Relaxed point defects in Sr9Sn3O2 (P-3m1)

Each is one defect in a periodic cell, named by the atoms that it adds and removes. Nearby atoms may have rearranged, and its site needn't be the most stable one. Unless it was free, the lattice is the bulk crystal's, which may come from another functional.

One interstitial H atom (HO8Sn12Sr36, charge -1), loosely relaxed in r2SCAN:
57
Lattice="-7.3854 0 9.0531 -7.3854 0 -9.0531 0 -12.7919 0" pbc="T T T"
O -7.386 -8.494 -7.611
Sr -7.38 -10.631 -6.081
Sr -9.176 -7.508 -6.093
Sr -5.594 -7.502 -6.091
Sn -7.395 -4.261 -6.066
Sr -9.255 -1.091 -6.093
Sr -5.53 -1.098 -6.098
H -7.387 -0.01 -6.146
Sr -9.286 -11.69 -2.965
Sr -11.085 -8.573 -2.962
Sr -3.69 -8.568 -2.955
Sn -7.371 -8.52 -2.989
Sr -9.183 -5.304 -2.972
Sr -5.58 -5.295 -2.967
Sn -11.06 -2.157 -3.006
Sn -3.679 -2.158 -3.016
Sr -5.488 -11.699 -2.947
Sr -7.382 -2.181 -2.946
O -11.084 -10.656 -1.47
O -3.678 -10.654 -1.474
O -7.387 -4.273 -1.472
Sr -12.934 -9.6 -0.004
Sr -9.238 -9.604 -0.003
Sr -5.524 -9.6 0.005
Sr -1.825 -9.601 -0.011
Sn -11.076 -6.401 -0.016
Sr -7.385 -6.408 -0.016
Sn -3.693 -6.396 -0.007
Sr -12.923 -3.174 -0.031
Sr -9.235 -3.206 0.001
Sr -5.538 -3.203 0.002
Sr -1.843 -3.184 -0.024
Sr -11.098 -0.006 -0.014
Sn -7.382 -0.001 0.015
Sr -3.664 -0.008 -0.015
O -11.065 -2.143 1.439
O -3.706 -2.143 1.44
O -7.38 -8.531 1.466
Sr -7.383 -10.615 2.949
Sr -5.584 -7.473 2.947
Sr -11.101 -4.206 2.95
Sr -9.293 -1.085 2.943
Sr -5.483 -1.091 2.941
Sn -11.09 -10.641 2.993
Sn -3.705 -10.645 2.986
Sr -9.189 -7.493 2.95
Sn -7.398 -4.262 2.989
Sr -3.669 -4.205 2.953
Sn -7.371 -8.526 6.031
Sr -9.271 -11.694 6.062
Sr -5.503 -11.7 6.071
Sr -9.174 -5.301 6.071
Sr -5.58 -5.294 6.081
Sr -7.389 -2.166 6.051
O -7.381 -4.266 7.564
Sn -7.384 -0.002 8.884
Sr -7.385 -6.381 9.047

One interstitial H atom (HO16Sn24Sr72, charge +1), relaxed in r2SCAN:
113
Lattice="-7.3854 -12.7919 0 -14.7708 0 0 0 0 -18.1061" pbc="T T T"
Sn -7.387 -12.79 -18.055
Sn -11.078 -6.397 -18.095
Sr -7.387 -6.4 -18.1
Sn -3.694 -6.397 -18.094
Sr -9.233 -3.196 -18.099
Sr -5.535 -3.2 -18.102
Sn -7.387 0 -18.093
O -14.77 -8.528 -16.624
O -7.386 -8.549 -16.618
O -11.095 -2.123 -16.618
O -3.675 -2.122 -16.62
Sr -7.381 -10.585 -15.162
Sr -12.858 -1.106 -15.163
Sr -1.909 -1.101 -15.16
Sn -18.503 -10.687 -15.075
Sn -11.047 -10.684 -15.075
Sr -14.768 -10.609 -15.142
Sr -16.57 -7.488 -15.141
Sr -12.964 -7.486 -15.142
Sr -9.188 -7.489 -15.141
Sr -5.577 -7.484 -15.144
Sn -7.39 -4.268 -15.086
Sn -14.773 -4.228 -15.075
Sr -11.075 -4.216 -15.144
Sr -3.692 -4.216 -15.145
Sr -9.273 -1.088 -15.14
Sr -5.497 -1.094 -15.147
H 0 0 -13.58
Sn -7.383 -8.565 -12.085
Sn -14.767 -8.526 -12.075
Sn -11.109 -2.108 -12.085
Sn -3.653 -2.106 -12.085
Sr -20.248 -11.692 -11.999
Sr -16.659 -11.699 -12.013
Sr -12.883 -11.704 -12.019
Sr -9.298 -11.686 -11.996
Sr -18.464 -8.577 -12.015
Sr -11.082 -8.577 -12.017
Sr -16.579 -5.309 -12.016
Sr -12.969 -5.304 -12.019
Sr -9.192 -5.307 -12.019
Sr -5.586 -5.305 -12.019
Sr -14.776 -2.207 -11.997
Sr -7.388 -2.183 -12.017
O -18.482 -10.67 -10.541
O -11.061 -10.67 -10.542
O -7.387 -4.265 -10.536
O -14.771 -4.244 -10.542
Sr -16.622 -9.592 -9.059
Sr -12.924 -9.599 -9.061
Sr -14.769 -6.393 -9.06
Sn -11.077 -6.397 -9.065
Sr -7.384 -6.397 -9.052
Sn -3.693 -6.397 -9.066
Sr -12.919 -3.2 -9.052
Sr -9.232 -3.198 -9.052
Sr -5.539 -3.197 -9.053
Sn -14.769 -0.002 -9.105
Sn -7.384 -0.002 -9.066
Sr -9.234 -9.587 -9.047
Sr -5.539 -9.589 -9.049
Sr -1.851 -3.204 -9.047
Sr -11.07 -0.002 -9.047
Sr -3.7 -0.002 -9.047
O -14.769 -8.528 -7.591
O -7.384 -8.528 -7.581
O -11.076 -2.132 -7.582
O -3.692 -2.133 -7.581
Sn -11.078 -10.665 -6.051
Sr -14.768 -10.607 -6.099
Sr -7.382 -10.603 -6.089
Sr -16.566 -7.489 -6.096
Sr -12.964 -7.49 -6.098
Sr -9.18 -7.486 -6.084
Sr -5.578 -7.484 -6.09
Sn -14.774 -4.265 -6.05
Sr -11.073 -4.212 -6.089
Sr -3.694 -4.212 -6.089
Sr -12.87 -1.097 -6.086
Sr -9.271 -1.095 -6.087
Sr -5.491 -1.097 -6.087
Sr -1.891 -1.091 -6.09
Sn -18.47 -10.666 -6.05
Sn -7.388 -4.269 -6.044
Sr -20.266 -11.702 -2.964
Sr -16.665 -11.696 -2.968
Sr -12.885 -11.698 -2.967
Sr -9.286 -11.695 -2.968
Sr -18.463 -8.581 -2.965
Sr -11.084 -8.581 -2.964
Sn -14.768 -8.524 -3.009
Sn -7.383 -8.528 -3.003
Sr -16.578 -5.309 -2.963
Sr -12.976 -5.306 -2.969
Sr -9.193 -5.303 -2.956
Sr -5.591 -5.304 -2.958
Sr -14.773 -2.19 -2.964
Sr -7.389 -2.186 -2.955
Sn -11.078 -2.128 -3.003
Sn -3.687 -2.127 -3.004
O -18.465 -10.66 -1.472
O -11.08 -10.661 -1.472
O -14.772 -4.266 -1.472
O -7.387 -4.265 -1.463
Sr -16.618 -9.596 0
Sr -12.924 -9.594 -0.002
Sr -9.237 -9.592 -0.002
Sr -5.535 -9.589 -0.007
Sr -14.772 -6.396 -0.002
Sr -16.618 -3.204 -0.005
Sr -12.922 -3.207 -0.006
Sr -11.071 0.001 -0.006
Sr -3.701 0.001 -0.006

One interstitial P atom (O8PSn12Sr36, charge -1), relaxed in r2SCAN:
57
Lattice="-7.3854 0 9.0531 -7.3854 0 -9.0531 0 -12.7919 0" pbc="T T T"
O -7.387 -8.467 -7.621
Sr -7.38 -10.541 -6.147
Sr -9.19 -7.47 -6.107
Sr -5.584 -7.463 -6.106
Sn -7.391 -4.31 -6.077
Sr -9.332 -1.133 -6.147
Sr -5.432 -1.137 -6.138
P -7.385 -0.001 -4.531
Sr -11.096 -8.564 -2.964
Sr -3.681 -8.566 -2.964
Sn -7.379 -8.482 -2.984
Sr -9.187 -5.333 -2.953
Sr -5.581 -5.326 -2.954
Sn -11.119 -2.17 -2.998
Sn -3.637 -2.171 -2.996
Sr -9.339 -11.657 -2.925
Sr -5.438 -11.659 -2.916
Sr -7.392 -2.252 -2.913
O -11.128 -10.625 -1.439
O -3.639 -10.628 -1.438
O -7.384 -4.327 -1.441
Sr -12.926 -9.574 -0.008
Sr -9.24 -9.586 0.013
Sr -5.531 -9.584 0.016
Sr -1.844 -9.574 -0.007
Sn -11.078 -6.396 -0.004
Sr -7.386 -6.412 0
Sn -3.693 -6.396 -0.004
Sr -12.915 -3.208 -0.019
Sr -9.232 -3.222 -0.001
Sr -5.542 -3.222 0.001
Sr -1.857 -3.212 -0.025
Sr -11.08 0 -0.003
Sn -7.386 -0.002 0.049
Sr -3.692 0 -0.003
O -11.027 -2.168 1.431
O -3.747 -2.166 1.43
O -7.385 -8.523 1.476
Sr -7.384 -10.615 2.949
Sn -11.038 -10.624 2.989
Sn -3.748 -10.622 2.989
Sr -9.189 -7.505 2.966
Sr -5.587 -7.495 2.97
Sn -7.396 -4.272 3.003
Sr -11.06 -4.23 2.955
Sr -3.706 -4.228 2.955
Sr -9.26 -1.094 2.954
Sr -5.506 -1.101 2.958
Sn -7.374 -8.521 6.041
Sr -9.265 -11.692 6.087
Sr -5.509 -11.7 6.093
Sr -9.181 -5.297 6.076
Sr -5.584 -5.29 6.079
Sr -7.388 -2.18 6.093
O -7.386 -4.269 7.571
Sr -7.386 -6.384 9.043
Sn -7.384 0 8.996

One interstitial F atom (FO8Sn12Sr36, charge -1), relaxed in r2SCAN:
57
Lattice="-7.3854 0 9.0531 -7.3854 0 -9.0531 0 -12.7919 0" pbc="T T T"
O -7.368 -8.527 -7.59
Sr -7.358 -10.637 -6.065
Sr -9.14 -7.501 -6.081
Sr -5.526 -7.494 -6.132
Sn -7.411 -4.298 -6.055
Sr -9.336 -1.091 -6.082
Sr -5.562 -1.195 -6.047
F -5.748 -11.948 -5.069
Sr -9.367 -11.72 -2.986
Sr -11.116 -8.586 -2.974
Sr -3.696 -8.605 -3.021
Sn -7.354 -8.522 -3.017
Sr -5.608 -5.297 -3
Sn -11.131 -2.159 -2.992
Sr -7.489 -2.219 -2.958
Sn -3.678 -2.151 -2.995
Sr -9.222 -5.341 -2.933
Sr -5.596 -11.772 -2.818
O -11.101 -10.658 -1.481
O -3.679 -10.66 -1.465
O -7.399 -4.273 -1.475
Sr -9.162 -9.56 -0.061
Sr -11.087 -12.758 0.042
Sr -3.666 -12.776 0.02
Sr -12.86 -9.564 0.026
Sr -1.805 -9.592 -0.02
Sr -5.473 -9.539 0
Sr -14.761 -6.396 0.003
Sn -11.066 -6.362 -0.029
Sr -7.339 -6.368 -0.004
Sn -3.675 -6.386 -0.011
Sr -12.918 -3.191 -0.019
Sr -9.247 -3.197 0.013
Sr -5.533 -3.168 -0.032
Sr -1.845 -3.208 0.01
Sn -7.387 -0.02 0.033
Sn -0.011 -0.006 -0.001
O -7.294 -8.472 1.428
O -11.085 -2.141 1.474
O -3.72 -2.142 1.467
Sn -10.796 -10.446 2.838
Sr -7.349 -10.587 2.925
Sr -9.123 -7.457 2.929
Sr -5.545 -7.479 2.946
Sr -3.703 -4.229 2.95
Sr -9.296 -1.028 2.938
Sn -3.714 -10.642 2.999
Sr -11.041 -4.21 2.963
Sn -7.39 -4.24 2.999
Sr -5.525 -1.107 2.97
Sr -9.317 -11.674 6.036
Sr -5.553 -11.704 6.124
Sn -7.357 -8.527 6.056
Sr -9.207 -5.329 6.118
Sr -5.606 -5.285 6.078
Sr -7.431 -2.18 6.084
O -7.403 -4.272 7.586

One interstitial F atom (FO8Sn12Sr36, charge +1), relaxed in r2SCAN:
57
Lattice="-7.3854 0 9.0531 -7.3854 0 -9.0531 0 -12.7919 0" pbc="T T T"
O -7.359 -8.533 -7.578
Sr -7.35 -10.587 -6.116
Sr -9.196 -7.495 -6.127
Sr -5.588 -7.451 -6.079
Sr -9.235 -1.095 -6.125
Sr -5.438 -1.073 -6.097
Sn -7.36 -4.203 -6.048
F -7.361 -12.776 -4.553
Sr -9.279 -11.683 -2.986
Sr -11.054 -8.554 -2.982
Sn -7.346 -8.556 -3.034
Sr -3.667 -8.556 -2.983
Sr -9.127 -5.308 -2.999
Sr -5.522 -5.264 -2.955
Sr -7.361 -2.174 -2.968
Sn -11.003 -2.095 -3.031
Sn -3.692 -2.093 -3.029
Sr -5.472 -11.662 -2.947
O -11.023 -10.655 -1.508
O -3.683 -10.657 -1.508
O -7.349 -4.219 -1.503
Sn -7.357 -12.772 -0.058
Sn -14.735 -12.775 0.027
Sr -11.042 -12.769 -0.014
Sr -3.655 -12.769 -0.011
Sr -12.867 -9.558 0.002
Sr -9.171 -9.587 -0.037
Sr -5.482 -9.56 0.009
Sr -1.784 -9.584 -0.045
Sr -14.734 -6.371 -0.013
Sn -11.043 -6.378 -0.016
Sr -7.35 -6.374 -0.015
Sn -3.657 -6.378 -0.015
Sr -12.907 -3.159 0
Sr -9.217 -3.194 -0.023
Sr -5.519 -3.163 0.004
Sr -1.83 -3.189 -0.031
O -7.353 -8.513 1.461
O -11.071 -2.097 1.48
O -3.64 -2.098 1.481
Sr -7.351 -10.593 2.945
Sr -9.196 -7.494 2.925
Sr -11.046 -4.202 2.947
Sr -3.659 -4.205 2.948
Sr -9.228 -1.088 2.933
Sn -11.091 -10.658 3.004
Sn -3.63 -10.661 3.003
Sr -5.591 -7.443 2.983
Sn -7.365 -4.236 2.988
Sr -5.442 -1.071 2.974
Sn -7.341 -8.519 6.035
Sr -9.272 -11.687 6.05
Sr -5.488 -11.672 6.096
Sr -9.126 -5.312 6.053
Sr -5.524 -5.263 6.094
Sr -7.364 -2.164 6.073
O -7.352 -4.237 7.564

One interstitial Cl atom (ClO8Sn12Sr36, charge -1), relaxed in r2SCAN:
57
Lattice="-7.3854 0 9.0531 -7.3854 0 -9.0531 0 -12.7919 0" pbc="T T T"
Sr -7.395 -6.396 -9.032
O -7.358 -8.55 -7.586
Sr -5.897 -1.4 -6.39
Sr -5.517 -7.393 -6.175
Sr -7.01 -10.627 -6.056
Sr -9.152 -7.596 -6.055
Sn -7.436 -4.33 -6.037
Sr -9.473 -0.938 -6.025
Cl -4.441 -12.634 -4.646
Sr -9.446 -11.674 -3.105
Sr -3.697 -8.615 -3.058
Sr -11.154 -8.562 -3.018
Sn -7.357 -8.519 -3.02
Sr -5.613 -5.319 -2.992
Sr -7.341 -2.191 -2.979
Sn -11.111 -2.103 -3.041
Sr -9.245 -5.272 -2.934
Sn -3.589 -2.474 -2.722
Sr -5.879 -11.607 -2.555
O -11.119 -10.631 -1.561
O -3.763 -10.679 -1.472
O -7.39 -4.246 -1.478
Sr -12.789 -3.29 -0.183
Sr -11.119 -12.731 -0.066
Sr -9.157 -9.517 -0.133
Sn -11.056 -6.29 -0.101
Sn -0.048 -12.788 -0.029
Sr -1.773 -9.663 0.006
Sr -12.846 -9.494 -0.039
Sr -7.366 -6.365 -0.037
Sr -5.459 -3.246 -0.017
Sr -9.175 -3.125 0.038
Sr -3.724 -0.032 0.025
Sr -5.41 -9.462 0.106
Sn -3.662 -6.453 0.06
Sr -1.765 -3.203 0.082
Sn -7.483 -0.009 0.058
O -7.312 -8.437 1.44
O -11.156 -2.103 1.459
O -3.729 -2.114 1.52
Sn -10.893 -10.138 2.619
Sr -7.478 -10.512 2.935
Sr -5.568 -7.418 2.944
Sr -9.139 -7.348 2.899
Sr -5.664 -1.134 2.934
Sr -9.508 -0.895 2.949
Sn -3.784 -10.648 3.011
Sn -7.401 -4.235 2.98
Sr -3.652 -4.202 2.981
Sr -10.986 -4.123 3.05
Sr -9.477 -11.742 6.035
Sr -5.661 -5.299 6.005
Sr -5.648 -11.68 6.081
Sn -7.414 -8.53 6.063
Sr -7.532 -2.225 6.063
Sr -9.247 -5.403 6.215
O -7.363 -4.303 7.587

One interstitial Cl atom (ClO16Sn24Sr72, charge +1), relaxed in r2SCAN:
113
Lattice="-7.3854 -12.7919 0 -14.7708 0 0 0 0 -18.1061" pbc="T T T"
Sr -16.616 -9.595 -18.103
Sr -7.391 -6.388 -18.104
Sr -5.566 -3.19 -18.09
Sn 0 0 -18.087
O -7.384 -8.503 -16.653
O -11.052 -2.146 -16.654
O -3.713 -2.147 -16.654
O -14.769 -8.529 -16.632
Sr -1.955 -1.163 -15.265
Sr -14.762 -10.608 -15.15
Sr -7.374 -10.503 -15.247
Sr -12.962 -7.49 -15.155
Sr -5.562 -7.468 -15.155
Sr -11.055 -4.235 -15.151
Sr -3.703 -4.238 -15.156
Sr -12.752 -1.137 -15.214
Sr -9.22 -1.108 -15.173
Sn -18.491 -10.673 -15.09
Sn -11.062 -10.674 -15.091
Sr -16.558 -7.493 -15.134
Sr -9.185 -7.47 -15.135
Sn -7.388 -4.267 -15.091
Sn -14.774 -4.243 -15.09
Sr -5.487 -1.087 -15.122
Cl -0.002 -0.001 -13.579
Sn -7.385 -8.551 -12.069
Sn -14.771 -8.527 -12.067
Sn -11.096 -2.121 -12.067
Sn -3.669 -2.121 -12.068
Sr -16.672 -11.707 -12.036
Sr -12.939 -11.687 -11.985
Sr -18.456 -8.556 -12.003
Sr -11.104 -8.559 -12.007
Sr -16.597 -5.326 -12.003
Sr -12.974 -5.325 -12.023
Sr -9.198 -5.304 -12.003
Sr -5.601 -5.3 -12.025
Sr -7.397 -2.186 -12.008
Sr -9.408 -11.658 -11.944
Sr -20.205 -11.631 -11.893
Sr -14.785 -2.291 -11.911
O -18.446 -10.647 -10.504
O -11.107 -10.648 -10.505
O -14.775 -4.291 -10.505
O -7.39 -4.265 -10.527
Sr -16.593 -9.605 -9.068
Sr -14.768 -6.406 -9.054
Sn -3.7 -6.395 -9.052
Sr -5.543 -3.199 -9.055
Sn -7.391 -0.006 -9.052
Sn -0.002 -0.002 -9.071
Sr -20.281 -9.565 -8.996
Sr -12.913 -9.582 -9.028
Sr -9.223 -9.584 -9.043
Sn -11.077 -6.394 -9.05
Sr -7.383 -6.395 -9.05
Sr -12.911 -3.221 -9.026
Sr -9.226 -3.203 -9.037
Sr -1.858 -3.22 -9.011
Sr -11.051 -0.004 -9.024
Sr -3.716 -0.005 -9.022
O -14.774 -8.529 -7.577
O -7.386 -8.524 -7.572
O -11.076 -2.135 -7.574
O -3.7 -2.137 -7.572
Sr -14.774 -10.607 -6.092
Sr -7.396 -10.603 -6.082
Sr -16.592 -7.496 -6.113
Sr -12.988 -7.475 -6.077
Sr -9.198 -7.49 -6.096
Sr -5.611 -7.467 -6.055
Sr -11.073 -4.205 -6.072
Sr -3.713 -4.209 -6.072
Sr -12.882 -1.097 -6.092
Sr -9.28 -1.101 -6.068
Sr -5.503 -1.106 -6.084
Sr -1.901 -1.088 -6.078
Sn -18.472 -10.664 -6.038
Sn -11.083 -10.664 -6.038
Sn -14.779 -4.265 -6.038
Sn -7.393 -4.267 -6.039
Sr -20.258 -11.706 -2.973
Sr -16.655 -11.689 -2.968
Sr -12.88 -11.694 -2.983
Sr -9.277 -11.697 -2.96
Sr -18.447 -8.585 -2.98
Sr -11.086 -8.59 -2.98
Sn -14.766 -8.527 -3.013
Sn -7.38 -8.53 -3.013
Sr -16.549 -5.327 -2.997
Sr -12.962 -5.304 -2.956
Sr -9.172 -5.319 -2.975
Sr -14.763 -2.192 -2.97
Sr -7.385 -2.188 -2.959
Sn -11.076 -2.13 -3.013
Sn -3.686 -2.13 -3.014
Sr -5.568 -5.298 -2.939
O -18.459 -10.657 -1.48
O -11.083 -10.66 -1.479
O -14.774 -4.271 -1.48
O -7.385 -4.266 -1.475
Sr -1.878 -3.23 -0.056
Sr -18.443 -12.789 -0.031
Sn -14.769 -12.788 -0.001
Sr -12.933 -9.591 -0.015
Sr -9.248 -9.573 -0.027
Sr -5.53 -9.573 -0.043
Sn -18.459 -6.399 0
Sr -14.776 -6.399 -0.002
Sn -11.082 -6.4 -0.002
Sr -12.935 -3.211 -0.01
Sr -9.246 -3.212 -0.024
Sr -3.723 0.001 -0.029

One interstitial N atom (NO8Sn12Sr36, charge -3), relaxed in r2SCAN:
57
Lattice="-7.3854 0 9.0531 -7.3854 0 -9.0531 0 -12.7919 0" pbc="T T T"
O -7.362 -8.503 -7.551
Sr -9.213 -1.042 -6.288
Sr -9.332 -7.607 -6.193
Sr -7.278 -10.559 -5.98
Sr -5.74 -7.325 -6.014
Sn -7.412 -4.211 -6.041
Sr -5.395 -1.016 -5.903
Sr -9.649 -11.937 -3.137
Sn -7.378 -8.395 -3.069
Sr -9.11 -5.31 -3.064
Sr -3.628 -8.596 -3.038
Sn -11.102 -2.226 -2.952
Sr -7.417 -2.163 -2.976
Sn -3.71 -2.159 -3.007
Sr -10.951 -8.564 -2.881
Sr -5.508 -5.249 -2.859
Sr -5.905 -11.471 -2.479
O -11.113 -10.686 -1.509
O -3.63 -10.542 -1.481
O -7.414 -4.27 -1.471
Sr -8.717 -9.909 -0.218
Sr -1.635 -9.755 -0.096
Sr -9.373 -3.263 -0.07
Sr -1.992 -3.076 -0.111
Sn -14.762 -12.781 0
Sr -11.17 -12.784 0.03
N -6.486 -11.189 0.007
Sn -11.105 -6.353 0.02
Sr -7.497 -6.359 0.043
Sr -0.09 -6.349 -0.004
Sn -3.624 -6.233 -0.012
Sn -7.594 -0.323 0
Sr -12.705 -9.474 0.128
Sr -5.242 -9.174 0.077
Sr -5.632 -3.183 0.072
Sr -13.049 -3.143 0.143
Sr -4.196 -12.558 0.176
O -7.339 -8.417 1.472
O -11.129 -2.134 1.522
O -3.751 -2.133 1.514
Sr -7.09 -10.845 2.534
Sr -9.311 -7.739 2.831
Sr -3.603 -4.283 2.905
Sr -9.218 -1.153 2.945
Sn -11.082 -10.678 2.989
Sn -3.647 -10.615 3.037
Sn -7.432 -4.277 3.013
Sr -11.036 -4.247 2.966
Sr -5.784 -7.426 3.185
Sr -5.415 -1.344 3.244
Sr -9.549 -11.805 5.989
Sr -9.104 -5.318 6.007
Sr -5.748 -11.462 6.149
Sn -7.371 -8.429 6.109
Sr -5.502 -5.233 6.195
Sr -7.366 -2.121 6.191
O -7.4 -4.216 7.595

One interstitial N atom (NO8Sn12Sr36, charge -2, atomic moments summing to 0.3 μB), relaxed in r2SCAN:
57
Lattice="-7.3854 0 9.0531 -7.3854 0 -9.0531 0 -12.7919 0" pbc="T T T"
O -7.367 -8.51 -7.548
Sr -9.204 -1.052 -6.303
Sr -9.324 -7.603 -6.179
Sr -7.285 -10.562 -5.975
Sr -5.736 -7.331 -6.018
Sn -7.418 -4.217 -6.041
Sr -5.391 -1.016 -5.9
Sr -9.636 -11.919 -3.143
Sn -7.375 -8.383 -3.066
Sr -9.109 -5.317 -3.065
Sr -3.629 -8.585 -3.016
Sn -11.101 -2.222 -2.958
Sr -7.399 -2.181 -3.001
Sn -3.717 -2.157 -2.99
Sr -10.954 -8.56 -2.883
Sr -5.509 -5.259 -2.855
Sr -5.9 -11.467 -2.493
O -11.115 -10.683 -1.516
O -3.635 -10.549 -1.479
O -7.414 -4.268 -1.474
Sr -8.728 -9.908 -0.226
Sr -1.641 -9.75 -0.097
Sr -9.347 -3.231 -0.061
Sr -1.982 -3.079 -0.117
Sn -14.762 -12.764 0.001
Sr -11.191 -12.771 0.03
N -6.494 -11.215 0.004
Sr -0.084 -6.354 0.004
Sn -11.094 -6.341 0.024
Sn -3.626 -6.236 -0.01
Sn -7.599 -0.326 -0.01
Sr -12.706 -9.468 0.125
Sr -5.258 -9.193 0.079
Sr -7.493 -6.353 0.056
Sr -5.628 -3.198 0.075
Sr -4.188 -12.568 0.168
Sr -13.055 -3.152 0.15
O -7.347 -8.428 1.476
O -11.128 -2.131 1.518
O -3.75 -2.134 1.509
Sr -7.101 -10.838 2.538
Sr -9.317 -7.732 2.829
Sr -3.602 -4.28 2.921
Sr -9.228 -1.147 2.943
Sn -11.078 -10.685 2.973
Sn -3.646 -10.622 3.039
Sn -7.422 -4.271 3.027
Sr -11.04 -4.238 2.973
Sr -5.786 -7.428 3.179
Sr -5.412 -1.331 3.235
Sr -9.547 -11.804 5.991
Sr -9.102 -5.319 5.994
Sr -5.75 -11.461 6.144
Sn -7.372 -8.439 6.113
Sr -5.5 -5.239 6.2
Sr -7.37 -2.115 6.2
O -7.4 -4.222 7.591

One interstitial N atom (NO16Sn24Sr72, charge -1), relaxed in r2SCAN:
113
Lattice="-7.3854 -12.7919 0 -14.7708 0 0 0 0 -18.1061" pbc="T T T"
Sr -16.622 -9.595 -18.097
Sr -12.922 -9.596 -18.103
Sr -9.22 -9.611 -18.076
Sr -5.554 -9.613 -18.077
Sr -14.774 -6.391 -18.1
Sr -12.935 -3.177 -18.075
Sr -1.838 -3.177 -18.079
Sr -11.103 -0.002 -18.077
Sr -3.672 -0.002 -18.079
O -14.769 -8.528 -16.632
O -7.385 -8.519 -16.643
O -11.071 -2.135 -16.642
O -3.7 -2.136 -16.644
Sr -7.384 -10.711 -15.057
Sn -18.446 -10.648 -15.101
Sr -14.768 -10.61 -15.135
Sn -11.103 -10.647 -15.1
Sr -16.569 -7.488 -15.132
Sr -12.965 -7.484 -15.142
Sr -9.168 -7.513 -15.141
Sr -5.594 -7.509 -15.147
Sn -14.774 -4.29 -15.099
Sn -7.391 -4.265 -15.1
Sr -11.089 -4.187 -15.143
Sr -3.674 -4.187 -15.144
Sr -9.299 -1.09 -15.146
Sr -5.461 -1.093 -15.141
Sr -12.965 -1.04 -15.056
Sr -1.798 -1.038 -15.062
N 0 0 -13.58
Sr -20.359 -11.754 -12.097
Sr -9.191 -11.752 -12.103
Sn -14.765 -8.528 -12.059
Sn -7.382 -8.502 -12.06
Sr -14.773 -2.081 -12.102
Sn -11.053 -2.145 -12.059
Sn -3.711 -2.144 -12.058
Sr -16.695 -11.699 -12.018
Sr -12.858 -11.702 -12.013
Sr -18.482 -8.605 -12.015
Sr -11.068 -8.605 -12.016
Sr -16.563 -5.283 -12.012
Sr -12.988 -5.279 -12.018
Sr -9.191 -5.308 -12.017
Sr -5.587 -5.304 -12.027
Sr -7.389 -2.183 -12.024
O -18.457 -10.656 -10.515
O -11.086 -10.657 -10.517
O -14.771 -4.273 -10.516
O -7.387 -4.264 -10.527
Sr -18.485 -12.79 -9.08
Sn -14.77 -12.79 -9.052
Sr -11.054 -12.79 -9.082
Sr -20.318 -9.615 -9.08
Sr -9.222 -9.615 -9.084
Sn -18.462 -6.397 -9.051
Sn -11.079 -6.397 -9.051
Sr -7.382 -6.401 -9.059
Sr -16.603 -3.179 -9.082
Sr -12.937 -3.181 -9.083
Sr -9.234 -3.196 -9.057
Sr -5.535 -3.197 -9.062
Sr -16.618 -9.594 -9.047
Sr -12.921 -9.594 -9.044
Sr -14.768 -6.395 -9.045
Sn -14.769 -0.002 -9.032
O -14.77 -8.529 -7.568
O -7.385 -8.533 -7.586
O -11.082 -2.131 -7.585
O -3.687 -2.131 -7.587
Sr -14.771 -10.606 -6.077
Sr -7.385 -10.609 -6.096
Sr -16.568 -7.492 -6.076
Sr -12.97 -7.488 -6.073
Sr -9.19 -7.497 -6.108
Sr -5.576 -7.494 -6.103
Sn -7.392 -4.265 -6.053
Sr -11.088 -4.213 -6.106
Sr -3.682 -4.214 -6.109
Sr -12.878 -1.092 -6.095
Sr -9.279 -1.083 -6.102
Sr -5.487 -1.087 -6.108
Sr -1.888 -1.089 -6.095
Sn -18.471 -10.662 -6.042
Sn -11.085 -10.661 -6.042
Sn -14.777 -4.264 -6.042
Sr -20.269 -11.703 -2.958
Sr -12.878 -11.709 -2.95
Sr -9.278 -11.7 -2.957
Sn -14.765 -8.527 -3
Sn -7.379 -8.528 -3.011
Sr -9.187 -5.304 -2.98
Sr -5.589 -5.3 -2.976
Sr -14.771 -2.183 -2.957
Sr -7.386 -2.186 -2.975
Sn -11.072 -2.131 -3.01
Sn -3.685 -2.13 -3.01
Sr -16.669 -11.705 -2.945
Sr -18.474 -8.579 -2.944
Sr -11.068 -8.579 -2.947
Sr -16.581 -5.298 -2.95
Sr -12.966 -5.295 -2.945
O -18.469 -10.662 -1.466
O -11.075 -10.662 -1.468
O -14.772 -4.259 -1.467
O -7.387 -4.264 -1.485
Sn -7.387 -12.79 -0.021
Sn -11.077 -6.395 -0.002
Sr -7.388 -6.398 -0.008
Sn -3.695 -6.395 -0.002
Sr -9.235 -3.198 -0.009
Sr -5.539 -3.198 -0.006
Sn -7.386 -0.002 -0.001
